Relaxed structures from a DFT study of Sc on Ir's site at the antiphase boundary on (110) in IrAl (Pm-3m)

They can include metastable forms and reference structures, such as a clean host or a free molecule. Learned potentials proposed many of the starting structures, and made any amorphous part.

A guest at one site (Al66Ir65Sc), relaxed in r2SCAN:
132
Lattice="0 8.4674 0 -8.9811 0 0 -1.4968 0.7234 23.4705" pbc="T T T"
Ir -8.978 1.724 0.924
Ir -5.985 1.724 0.924
Ir -2.991 1.725 0.924
Al -7.481 3.841 0.93
Al -4.488 3.842 0.928
Al -1.492 3.842 0.928
Ir -8.978 5.959 0.925
Ir -5.985 5.959 0.926
Ir -2.99 5.959 0.924
Al -7.481 8.074 0.933
Al -4.487 8.075 0.934
Al -1.494 8.075 0.933
Al -7.482 1.713 3.05
Al -4.489 1.711 3.048
Al -1.493 1.711 3.048
Ir -8.979 3.831 3.026
Ir -5.984 3.831 3.026
Ir -2.991 3.832 3.022
Al -4.487 5.95 3.049
Al -1.495 5.95 3.049
Ir -8.977 8.064 3.033
Ir -5.986 8.065 3.032
Ir -2.991 8.065 3.03
Al -7.482 5.948 3.052
Ir -8.98 1.701 5.131
Ir -5.983 1.701 5.133
Ir -2.991 1.696 5.13
Al -4.471 3.819 5.148
Al -1.512 3.819 5.147
Ir -8.982 5.936 5.136
Ir -5.982 5.936 5.135
Ir -2.991 5.942 5.135
Al -7.482 3.818 5.155
Al -7.482 8.053 5.175
Al -4.493 8.051 5.172
Al -1.489 8.052 5.173
Ir -9.008 3.79 7.196
Ir -5.957 3.792 7.197
Ir -2.992 3.801 7.227
Ir -5.985 8.04 7.25
Ir -2.992 8.034 7.237
Al -7.481 1.673 7.303
Al -4.478 1.685 7.301
Al -1.503 1.684 7.301
Al -7.484 5.932 7.287
Al -4.481 5.921 7.315
Al -1.503 5.922 7.314
Ir -8.979 8.042 7.25
Al -7.484 3.796 9.168
Ir -2.99 1.594 9.346
Ir -8.973 5.822 9.343
Ir -6 5.817 9.344
Ir -8.978 1.628 9.401
Ir -5.98 1.62 9.399
Ir -2.995 5.783 9.376
Al -4.458 7.952 9.431
Al -1.524 7.954 9.43
Al -4.502 3.729 9.463
Al -1.481 3.732 9.461
Al -7.483 7.996 9.463
Al -2.988 0.502 11.644
Sc -7.477 2.487 11.565
Al -2.989 4.618 11.664
Al -9.085 4.804 11.697
Al -5.874 4.804 11.701
Ir -7.478 6.836 11.749
Al -9.112 8.786 11.659
Al -5.845 8.783 11.658
Ir -4.604 2.606 11.778
Ir -1.373 2.608 11.776
Ir -4.416 6.827 11.772
Ir -1.557 6.829 11.772
Ir -7.478 0.452 13.785
Al -2.988 2.504 13.768
Ir -7.48 4.582 13.805
Al -8.968 6.744 13.805
Al -5.99 6.744 13.805
Al -2.988 6.736 13.843
Al -9.018 2.514 13.879
Al -5.941 2.514 13.881
Ir -4.471 4.621 13.882
Ir -1.506 4.621 13.882
Ir -4.473 8.858 13.88
Ir -1.505 8.858 13.88
Al -8.966 4.614 15.926
Al -5.994 4.614 15.926
Al -8.966 8.838 15.923
Al -5.993 8.838 15.924
Ir -7.48 2.488 15.969
Ir -4.478 2.489 15.985
Ir -1.5 2.489 15.985
Al -2.989 4.608 15.951
Ir -7.48 6.731 15.962
Ir -4.493 6.723 15.97
Ir -1.486 6.724 15.97
Al -2.989 8.839 15.95
Al -8.978 2.477 18.06
Al -5.982 2.477 18.06
Al -2.989 2.478 18.071
Ir -7.48 4.591 18.07
Ir -4.489 4.597 18.076
Ir -1.49 4.597 18.075
Al -8.974 6.713 18.057
Al -5.986 6.713 18.057
Al -2.989 6.712 18.057
Ir -7.48 8.834 18.073
Ir -4.489 8.826 18.076
Ir -1.49 8.826 18.075
Ir -7.48 2.468 20.184
Ir -4.487 2.468 20.182
Ir -1.492 2.468 20.182
Al -8.977 4.584 20.173
Al -5.984 4.584 20.173
Al -2.989 4.586 20.172
Ir -7.48 6.701 20.177
Ir -4.487 6.701 20.18
Ir -1.492 6.701 20.18
Al -8.977 8.818 20.174
Al -5.984 8.819 20.174
Al -2.99 8.817 20.173
Al -8.978 2.457 22.29
Al -5.984 2.458 22.29
Al -2.99 2.457 22.289
Ir -7.481 4.577 22.288
Ir -4.487 4.575 22.286
Ir -1.493 4.575 22.287
Al -8.978 6.692 22.288
Al -5.984 6.692 22.288
Al -2.99 6.692 22.288
Ir -7.48 8.807 22.288
Ir -4.487 8.808 22.288
Ir -1.493 8.808 22.287

A guest at one site (Al66Ir65Sc), relaxed in r2SCAN:
132
Lattice="0 8.4674 0 -8.9811 0 0 -1.4968 0.7234 23.4705" pbc="T T T"
Ir -8.978 1.73 0.928
Ir -5.984 1.731 0.929
Ir -2.99 1.73 0.928
Al -7.481 3.846 0.938
Al -4.487 3.846 0.938
Al -1.493 3.846 0.937
Ir -8.978 5.964 0.929
Ir -5.984 5.963 0.93
Ir -2.99 5.964 0.929
Al -7.481 8.08 0.938
Al -4.487 8.08 0.938
Al -1.493 8.08 0.937
Ir -8.978 3.842 3.031
Ir -5.984 3.842 3.031
Ir -2.991 3.841 3.032
Ir -8.978 8.075 3.03
Ir -5.985 8.075 3.03
Ir -2.991 8.076 3.031
Al -7.482 1.724 3.052
Al -4.487 1.724 3.051
Al -1.494 1.724 3.051
Al -7.482 5.957 3.054
Al -4.488 5.957 3.055
Al -1.493 5.957 3.055
Ir -8.979 1.716 5.131
Ir -5.983 1.716 5.13
Ir -2.991 1.716 5.132
Ir -8.978 5.948 5.134
Ir -5.985 5.948 5.134
Ir -2.991 5.949 5.135
Al -7.482 3.833 5.171
Al -4.488 3.833 5.172
Al -1.494 3.833 5.172
Al -7.482 8.063 5.168
Al -4.49 8.063 5.167
Al -1.492 8.063 5.167
Ir -8.978 3.818 7.23
Ir -5.986 3.818 7.23
Ir -2.991 3.819 7.233
Ir -8.979 8.045 7.225
Ir -5.985 8.045 7.225
Ir -2.992 8.045 7.224
Al -7.482 1.702 7.282
Al -4.48 1.705 7.293
Al -1.502 1.704 7.294
Al -7.482 5.936 7.312
Al -4.49 5.932 7.305
Al -1.492 5.933 7.306
Ir -8.98 1.613 9.308
Ir -5.982 1.61 9.308
Ir -2.993 1.587 9.347
Al -7.482 3.746 9.431
Al -4.488 3.743 9.438
Al -1.495 3.744 9.438
Ir -8.988 5.83 9.361
Ir -5.978 5.828 9.36
Ir -2.992 5.82 9.357
Al -7.482 7.973 9.428
Al -4.472 7.97 9.404
Al -1.51 7.973 9.402
Al -9.072 0.47 11.497
Al -5.887 0.469 11.5
Al -8.977 4.676 11.644
Al -5.983 4.674 11.646
Al -2.989 4.694 11.64
Al -2.989 0.453 11.657
Ir -4.468 2.616 11.736
Ir -1.507 2.619 11.738
Ir -4.499 6.845 11.731
Ir -1.48 6.848 11.73
Ir -7.48 2.536 11.803
Ir -7.481 6.885 11.832
Sc -7.482 8.813 13.717
Al -2.989 2.447 13.791
Al -9.044 2.575 13.802
Al -5.915 2.573 13.801
Al -9.056 6.621 13.82
Al -5.904 6.622 13.82
Al -2.989 6.754 13.781
Ir -7.48 4.611 13.864
Ir -4.453 4.607 13.873
Ir -1.525 4.608 13.873
Ir -4.545 8.836 13.875
Ir -1.431 8.837 13.875
Ir -7.479 2.443 15.939
Ir -7.478 6.74 15.947
Al -2.989 8.825 15.916
Ir -4.477 2.475 15.977
Ir -1.501 2.476 15.976
Al -8.964 4.59 15.951
Al -5.995 4.59 15.95
Al -2.989 4.589 15.955
Ir -4.472 6.703 15.982
Ir -1.505 6.703 15.982
Al -9.011 8.825 16.002
Al -5.948 8.825 16
Al -8.968 2.472 18.056
Al -5.992 2.472 18.056
Al -2.989 2.467 18.065
Ir -7.48 4.584 18.093
Ir -4.488 4.581 18.082
Ir -1.491 4.581 18.082
Al -8.969 6.694 18.058
Al -5.99 6.694 18.058
Al -2.989 6.696 18.07
Ir -7.48 8.816 18.09
Ir -4.48 8.815 18.091
Ir -1.499 8.815 18.091
Ir -7.48 2.456 20.19
Ir -4.487 2.462 20.186
Ir -1.492 2.462 20.186
Al -8.975 4.578 20.182
Al -5.985 4.578 20.182
Al -2.99 4.577 20.179
Ir -7.48 6.699 20.193
Ir -4.488 6.693 20.187
Ir -1.492 6.693 20.188
Al -8.978 8.811 20.183
Al -5.983 8.811 20.183
Al -2.99 8.811 20.189
Al -8.978 2.457 22.294
Al -5.984 2.457 22.294
Al -2.99 2.458 22.292
Ir -7.481 4.574 22.295
Ir -4.487 4.574 22.294
Ir -1.493 4.574 22.293
Al -8.977 6.691 22.295
Al -5.984 6.691 22.295
Al -2.99 6.69 22.294
Ir -7.481 8.809 22.298
Ir -4.487 8.808 22.295
Ir -1.494 8.808 22.294

A guest at one site (Al66Ir65Sc), relaxed in r2SCAN:
132
Lattice="0 8.4674 0 -8.9811 0 0 -1.4968 0.7234 23.4705" pbc="T T T"
Ir -8.978 1.73 0.936
Ir -5.984 1.731 0.938
Ir -2.99 1.73 0.935
Al -7.481 3.846 0.943
Al -4.487 3.846 0.943
Al -1.493 3.848 0.941
Ir -8.978 5.964 0.934
Ir -5.984 5.964 0.936
Ir -2.991 5.964 0.934
Al -7.481 8.081 0.944
Al -4.487 8.081 0.944
Al -1.494 8.079 0.942
Ir -8.978 3.843 3.036
Ir -5.985 3.844 3.037
Ir -2.99 3.843 3.035
Ir -8.978 8.077 3.036
Ir -5.984 8.077 3.037
Ir -2.991 8.077 3.037
Al -7.481 1.726 3.061
Al -4.488 1.726 3.061
Al -1.494 1.726 3.06
Al -7.481 5.959 3.06
Al -4.488 5.959 3.06
Al -1.493 5.959 3.059
Ir -8.978 1.718 5.139
Ir -5.985 1.718 5.139
Ir -2.991 1.719 5.139
Ir -8.978 5.952 5.139
Ir -5.985 5.952 5.139
Ir -2.991 5.951 5.137
Al -7.481 3.834 5.176
Al -4.488 3.834 5.176
Al -1.493 3.834 5.176
Al -7.481 8.068 5.178
Al -4.487 8.068 5.177
Al -1.494 8.067 5.177
Ir -8.978 3.816 7.234
Ir -5.985 3.816 7.234
Ir -2.991 3.818 7.233
Ir -8.978 8.051 7.234
Ir -5.985 8.051 7.234
Ir -2.991 8.051 7.232
Al -7.481 1.703 7.309
Al -4.488 1.703 7.308
Al -1.494 1.704 7.307
Al -7.481 5.939 7.309
Al -4.487 5.94 7.305
Al -1.494 5.94 7.305
Ir -2.991 1.581 9.349
Ir -8.984 5.824 9.347
Ir -5.978 5.823 9.347
Ir -2.992 5.83 9.347
Ir -8.977 1.586 9.351
Ir -5.988 1.586 9.351
Al -7.482 3.748 9.431
Al -4.485 3.749 9.422
Al -1.497 3.75 9.422
Al -7.482 7.972 9.434
Al -4.491 7.977 9.436
Al -1.492 7.977 9.436
Al -8.968 0.447 11.64
Al -5.992 0.446 11.641
Al -2.99 0.437 11.636
Al -8.976 4.689 11.638
Al -5.983 4.688 11.638
Al -2.99 4.707 11.629
Ir -7.48 2.613 11.705
Ir -4.447 2.613 11.693
Ir -1.53 2.616 11.692
Ir -7.481 6.823 11.733
Ir -4.496 6.842 11.728
Ir -1.482 6.844 11.73
Al -9.06 2.493 13.662
Al -5.9 2.493 13.663
Al -2.989 2.489 13.797
Ir -4.473 4.62 13.842
Ir -1.507 4.621 13.842
Al -8.964 6.725 13.771
Al -5.996 6.724 13.77
Al -2.99 6.727 13.765
Ir -7.48 4.569 13.904
Ir -4.476 8.839 13.85
Ir -1.503 8.84 13.85
Ir -7.481 8.886 13.912
Sc -7.481 2.463 15.871
Al -2.99 4.549 15.923
Al -9.04 4.674 15.931
Al -5.92 4.673 15.931
Al -9.044 8.732 15.939
Al -5.916 8.733 15.939
Al -2.989 8.859 15.927
Ir -4.544 2.469 15.97
Ir -1.433 2.47 15.969
Ir -7.48 6.705 15.962
Ir -4.457 6.703 15.966
Ir -1.522 6.703 15.966
Al -2.989 2.462 18.038
Al -9.019 2.462 18.128
Al -5.941 2.462 18.127
Ir -7.48 4.551 18.052
Ir -4.476 4.583 18.085
Ir -1.502 4.583 18.085
Al -8.963 6.696 18.071
Al -5.997 6.695 18.071
Al -2.989 6.694 18.071
Ir -7.479 8.842 18.053
Ir -4.473 8.804 18.089
Ir -1.504 8.804 18.089
Ir -7.48 2.457 20.203
Ir -4.479 2.457 20.201
Ir -1.501 2.457 20.201
Al -8.969 4.58 20.177
Al -5.992 4.58 20.177
Al -2.99 4.578 20.185
Ir -7.48 6.693 20.203
Ir -4.488 6.69 20.19
Ir -1.491 6.69 20.19
Al -8.969 8.803 20.179
Al -5.991 8.803 20.179
Al -2.989 8.804 20.188
Al -8.978 2.455 22.303
Al -5.983 2.455 22.303
Al -2.99 2.455 22.31
Ir -7.481 4.569 22.302
Ir -4.487 4.574 22.297
Ir -1.492 4.574 22.298
Al -8.976 6.689 22.301
Al -5.985 6.689 22.301
Al -2.99 6.689 22.298
Ir -7.481 8.81 22.304
Ir -4.488 8.805 22.299
Ir -1.493 8.805 22.299

A guest at one site (Al66Ir65Sc), relaxed in r2SCAN:
132
Lattice="0 8.4674 0 -8.9811 0 0 -1.4968 0.7234 23.4705" pbc="T T T"
Al -7.473 3.853 0.944
Al -4.495 3.853 0.944
Ir -8.976 5.964 0.941
Ir -2.992 5.964 0.941
Al -7.473 8.074 0.945
Al -4.495 8.074 0.945
Ir -8.99 1.73 0.957
Ir -5.984 1.731 0.953
Ir -2.979 1.73 0.957
Al -1.494 3.852 0.954
Ir -5.984 5.965 0.951
Al -1.493 8.075 0.954
Ir -8.977 3.845 3.046
Ir -5.985 3.841 3.049
Ir -2.992 3.844 3.047
Ir -8.977 8.076 3.047
Ir -5.985 8.08 3.05
Ir -2.992 8.075 3.047
Al -7.481 1.725 3.075
Al -4.488 1.725 3.075
Al -1.494 1.725 3.085
Al -7.48 5.959 3.071
Al -4.489 5.959 3.071
Al -1.494 5.959 3.07
Ir -8.978 1.718 5.153
Ir -5.985 1.719 5.154
Ir -2.991 1.718 5.153
Al -7.481 3.834 5.188
Al -4.488 3.834 5.189
Al -1.494 3.835 5.188
Ir -8.978 5.952 5.15
Ir -5.985 5.952 5.151
Ir -2.992 5.951 5.15
Al -7.481 8.067 5.189
Al -4.488 8.068 5.189
Al -1.494 8.066 5.188
Ir -8.979 3.817 7.246
Ir -5.985 3.817 7.247
Ir -2.991 3.817 7.246
Ir -8.979 8.05 7.246
Ir -5.985 8.05 7.246
Ir -2.991 8.05 7.246
Al -7.481 1.705 7.321
Al -4.488 1.704 7.321
Al -1.495 1.704 7.32
Al -7.481 5.938 7.32
Al -4.488 5.938 7.32
Al -1.494 5.938 7.32
Ir -8.98 1.587 9.361
Ir -5.984 1.586 9.361
Ir -2.991 1.585 9.362
Al -7.482 3.743 9.444
Al -4.488 3.743 9.444
Al -1.494 3.744 9.444
Ir -8.978 5.821 9.363
Ir -5.985 5.821 9.363
Ir -2.992 5.82 9.363
Al -7.482 7.977 9.446
Al -4.488 7.976 9.447
Al -1.494 7.976 9.446
Al -8.976 0.449 11.645
Al -5.982 0.448 11.645
Al -2.989 0.448 11.646
Al -8.975 4.684 11.645
Al -5.984 4.684 11.645
Al -2.989 4.684 11.646
Ir -7.48 2.603 11.724
Ir -4.488 2.606 11.724
Ir -1.49 2.607 11.725
Ir -7.48 6.841 11.729
Ir -4.485 6.838 11.73
Ir -1.491 6.839 11.731
Al -8.976 2.488 13.767
Al -5.983 2.487 13.767
Al -2.99 2.487 13.755
Ir -7.48 4.605 13.842
Ir -4.487 4.61 13.846
Ir -1.491 4.61 13.846
Al -8.975 6.721 13.772
Al -5.985 6.72 13.771
Al -2.989 6.721 13.773
Ir -7.48 8.845 13.844
Ir -4.487 8.841 13.846
Ir -1.491 8.842 13.846
Ir -7.48 2.473 15.932
Ir -4.471 2.473 15.926
Ir -1.507 2.473 15.926
Al -8.969 4.597 15.91
Al -5.99 4.597 15.91
Al -2.989 4.598 15.902
Ir -7.48 6.705 15.938
Ir -4.488 6.707 15.945
Ir -1.491 6.707 15.945
Al -8.969 8.818 15.911
Al -5.991 8.818 15.911
Al -2.99 8.818 15.902
Al -9.04 2.464 17.945
Al -5.92 2.464 17.946
Ir -4.474 4.59 18.048
Ir -1.505 4.59 18.048
Al -8.961 6.699 18.022
Al -5.998 6.699 18.022
Al -2.99 6.699 18.025
Ir -4.475 8.806 18.049
Ir -1.505 8.806 18.049
Al -2.99 2.465 18.054
Ir -7.48 4.545 18.098
Ir -7.48 8.846 18.099
Sc -7.481 2.46 20.16
Ir -4.542 2.458 20.178
Ir -1.437 2.458 20.177
Al -2.99 4.538 20.166
Al -9.042 4.661 20.168
Al -5.918 4.661 20.168
Ir -7.48 6.692 20.176
Ir -4.459 6.693 20.176
Ir -1.52 6.693 20.176
Al -9.04 8.725 20.168
Al -5.92 8.726 20.168
Al -2.99 8.848 20.167
Al -2.99 2.456 22.276
Ir -7.48 4.543 22.262
Ir -4.475 4.581 22.305
Ir -1.505 4.581 22.305
Al -8.963 6.69 22.309
Al -5.999 6.69 22.309
Al -2.99 6.689 22.307
Ir -7.48 8.838 22.262
Ir -4.474 8.797 22.305
Ir -1.505 8.798 22.305
Al -9.036 2.456 22.38
Al -5.925 2.456 22.38

A guest at one site (Al66Ir65Sc), relaxed in r2SCAN:
132
Lattice="0 8.4674 0 -8.9811 0 0 -1.4968 0.7234 23.4705" pbc="T T T"
Ir -8.99 1.739 0.945
Ir -5.984 1.7 0.899
Ir -2.978 1.739 0.945
Ir -8.99 5.955 0.946
Ir -5.984 5.998 0.899
Ir -2.978 5.955 0.946
Al -1.493 8.081 0.925
Al -7.466 3.847 0.958
Al -4.502 3.847 0.958
Al -1.494 3.847 0.955
Al -7.542 8.081 1.031
Al -4.426 8.081 1.031
Ir -8.977 3.843 3.049
Ir -2.992 3.843 3.049
Al -7.473 1.732 3.067
Al -4.496 1.732 3.067
Al -1.494 1.732 3.076
Ir -5.984 3.844 3.057
Al -7.473 5.953 3.067
Al -4.495 5.953 3.068
Al -1.494 5.953 3.076
Ir -8.991 8.077 3.066
Ir -5.985 8.078 3.061
Ir -2.978 8.077 3.066
Ir -8.977 1.719 5.155
Ir -5.985 1.715 5.157
Ir -2.992 1.718 5.155
Al -7.48 3.834 5.194
Al -4.489 3.834 5.194
Al -1.494 3.833 5.193
Ir -8.977 5.95 5.155
Ir -2.992 5.95 5.155
Ir -5.985 5.955 5.157
Al -7.481 8.067 5.199
Al -4.488 8.067 5.199
Al -1.494 8.067 5.209
Al -7.481 1.704 7.325
Al -4.488 1.704 7.325
Al -1.494 1.705 7.324
Ir -8.978 3.816 7.251
Ir -5.985 3.815 7.252
Ir -2.992 3.816 7.251
Al -7.48 5.937 7.325
Al -4.488 5.937 7.324
Al -1.494 5.936 7.324
Ir -8.978 8.049 7.254
Ir -2.992 8.049 7.255
Ir -5.985 8.051 7.256
Ir -8.979 1.587 9.367
Ir -5.984 1.587 9.369
Ir -2.992 1.585 9.368
Ir -8.978 5.82 9.367
Ir -5.984 5.819 9.367
Ir -2.992 5.819 9.367
Al -7.482 3.742 9.451
Al -4.488 3.742 9.451
Al -1.494 3.742 9.451
Al -7.481 7.976 9.453
Al -4.489 7.975 9.453
Al -1.494 7.976 9.452
Al -8.976 0.449 11.648
Al -5.983 0.448 11.649
Al -2.989 0.449 11.649
Ir -7.48 2.606 11.734
Ir -4.486 2.605 11.734
Ir -1.492 2.606 11.734
Al -8.976 4.683 11.65
Al -5.982 4.682 11.65
Al -2.989 4.682 11.651
Ir -7.48 6.837 11.733
Ir -4.486 6.838 11.735
Ir -1.491 6.839 11.734
Al -8.976 2.487 13.777
Al -5.984 2.487 13.777
Al -2.989 2.488 13.777
Al -8.976 6.72 13.777
Al -5.983 6.72 13.777
Al -2.989 6.719 13.778
Ir -7.48 8.841 13.846
Ir -4.487 8.842 13.847
Ir -1.492 8.843 13.847
Ir -7.48 4.609 13.85
Ir -4.486 4.608 13.851
Ir -1.492 4.609 13.85
Ir -7.48 2.469 15.944
Ir -4.487 2.474 15.947
Ir -1.491 2.475 15.947
Al -8.975 4.591 15.907
Al -5.984 4.591 15.907
Al -2.989 4.591 15.909
Ir -7.48 6.71 15.945
Ir -4.487 6.706 15.947
Ir -1.491 6.706 15.947
Al -8.976 8.825 15.903
Al -5.983 8.825 15.903
Al -2.989 8.825 15.893
Al -8.969 2.471 18.034
Al -5.991 2.471 18.034
Al -2.99 2.472 18.025
Ir -7.48 4.58 18.044
Al -8.969 6.692 18.035
Al -5.991 6.692 18.035
Al -2.99 6.693 18.025
Ir -7.48 8.814 18.041
Ir -4.473 8.815 18.036
Ir -1.506 8.815 18.035
Ir -4.488 4.581 18.053
Ir -1.491 4.581 18.053
Al -8.962 4.577 20.144
Al -5.999 4.577 20.144
Al -2.99 4.577 20.146
Al -9.038 8.811 20.07
Al -5.922 8.811 20.071
Ir -7.481 2.426 20.203
Ir -4.475 2.469 20.156
Ir -1.505 2.469 20.156
Ir -7.481 6.724 20.203
Ir -4.475 6.685 20.156
Ir -1.505 6.685 20.156
Al -2.99 8.811 20.176
Al -2.99 2.419 22.286
Al -9.041 2.541 22.286
Al -5.92 2.541 22.286
Ir -7.481 4.574 22.286
Ir -4.46 4.574 22.286
Ir -1.521 4.574 22.286
Al -9.042 6.606 22.286
Al -5.92 6.606 22.286
Al -2.99 6.729 22.286
Sc -7.481 8.808 22.286
Ir -4.542 8.807 22.287
Ir -1.438 8.808 22.286
